Relaxed surfaces of HgZnSSe (R3m)

Miller indices refer to the conventional cell with roughly a = 4.1 Å, c = 20.0 Å. A slab's termination, or an adsorbate's site, needn't be the most stable one. Unless it was free, the lattice is the bulk crystal's, which may come from another functional.

A (11-20) slab (7 Hg, 7 S, 7 Se and 7 Zn atoms), relaxed in r2SCAN:
28
Lattice="7.0871 0 0 2.3624 6.7003 0 0 0 26.4153" pbc="T T F"
S 4.731 5.665 6.814
Se 7.075 2.698 7.014
Hg 0.332 0.205 7.473
Zn 4.937 3.574 7.644
Hg 5.878 6.594 8.875
Zn 8.182 3.394 9.079
S 8.248 5.711 9.11
Se 3.444 2.551 9.205
S 4.706 5.712 11.087
Se 7.031 2.629 11.168
Zn 4.665 3.394 11.216
Hg 9.424 6.682 11.198
Se 3.47 2.594 13.208
Zn 8.211 3.397 13.208
S 8.21 5.713 13.208
Hg 5.804 6.623 13.208
Se 7.031 2.629 15.247
Zn 4.665 3.394 15.2
Hg 9.424 6.682 15.218
S 4.706 5.712 15.329
Se 3.444 2.551 17.211
Zn 8.182 3.394 17.336
S 8.248 5.711 17.305
Hg 5.878 6.594 17.541
Zn 4.937 3.574 18.771
Hg 0.332 0.205 18.942
Se 7.075 2.698 19.401
S 4.731 5.665 19.601

A (01-18) slab (7 Hg, 7 S, 7 Se and 7 Zn atoms), relaxed in r2SCAN with the first 12 atoms held:
28
Lattice="4.0918 0 0 0 11.5839 0 0 0 26.6533" pbc="T T F"
S 0 1.407 11.169
Hg 2.046 2.932 11.278
Zn 2.046 8.761 11.331
Se 0 7.352 11.385
S 2.046 10.1 13.219
Hg 0 0.041 13.328
Se 2.046 4.461 13.434
Zn 0 5.87 13.38
S 0 7.209 15.269
Zn 2.046 2.98 15.43
Hg 2.046 8.735 15.378
Se 0 1.57 15.484
S 0 7.219 6.866
Se 0 1.412 7.192
Hg 2.046 8.413 7.579
Zn 2.046 2.522 7.8
S 2.046 4.359 9.14
Hg 0 5.933 9.05
Zn 0 0.092 9.228
Se 2.046 10.274 9.389
S 2.046 4.34 17.334
Zn 0 0.147 17.546
Hg 0 5.913 17.513
Se 2.046 10.335 17.473
Hg 2.046 2.471 18.966
Zn 2.046 8.478 18.989
S 0 1.231 19.588
Se 0 7.413 19.668

A (10-14) slab (10 Hg, 10 S, 10 Se and 10 Zn atoms), relaxed in r2SCAN with the first 20 atoms held:
40
Lattice="8.1835 0 0 0 8.1986 0 0 0 28.6569" pbc="T T F"
Se 0 2.158 11.376
Se 4.092 2.158 11.376
S 0 6.042 11.528
S 4.092 6.042 11.528
Zn 0 4.15 12.862
Zn 4.092 4.15 12.862
Hg 0 8.197 12.899
Hg 4.092 8.197 12.899
Se 2.046 4.2 14.272
Se 6.138 4.2 14.272
S 2.046 8.084 14.424
S 6.138 8.084 14.424
Hg 2.046 2.04 15.795
Hg 6.138 2.04 15.795
Zn 2.046 6.192 15.758
Zn 6.138 6.192 15.758
Se 0 6.243 17.168
Se 4.092 6.243 17.168
S 0 1.927 17.32
S 4.092 1.927 17.32
Hg 4.092 3.965 8.224
Zn 0 0.124 8.379
Se 2.25 0.119 8.483
Se 5.934 0.12 8.482
S 1.781 3.953 8.48
S 6.403 3.954 8.48
Zn 2.031 2.125 9.963
Zn 6.153 2.126 9.963
Hg 2.032 6.09 9.98
Hg 6.151 6.092 9.98
Zn 0.004 0.029 18.658
Zn 4.088 0.029 18.658
Hg 0.009 4.08 18.755
Hg 4.082 4.08 18.755
Se 2.046 0.312 20.088
Se 6.138 8.003 20.078
Zn 6.138 2.046 20.314
S 6.138 4.184 20.345
S 2.045 3.786 20.367
Hg 2.045 6.114 20.494

A (01-15) slab (6 Hg, 6 S, 6 Se and 6 Zn atoms), relaxed in r2SCAN with the first 8 atoms held:
24
Lattice="4.0918 0 0 2.0459 8.9316 0 0 0 28.9622" pbc="T T F"
Zn 4.092 2.9 12.387
Se 2.046 1.54 12.763
Hg 2.046 6.146 13.673
S 4.092 4.636 13.917
Zn 2.046 0.557 15.045
Se 2.046 8.129 15.421
Hg 4.092 3.803 16.332
S 2.046 2.293 16.576
Se 2.046 5.919 7.259
Zn 4.092 7.122 7.598
S 2.046 0.331 8.357
Hg 4.092 1.678 8.809
Zn 2.046 5.218 9.593
Se 4.092 3.877 10.095
S 2.046 6.942 11.139
Hg 4.092 8.447 11.133
Zn 2.046 7.103 17.72
Se 4.092 5.773 18.07
S 2.046 8.923 19.14
Hg 2.046 1.593 19.183
Zn 4.092 4.746 20.474
Se 2.046 3.468 20.869
Hg 2.046 7.47 21.178
S 4.092 6.453 22.066
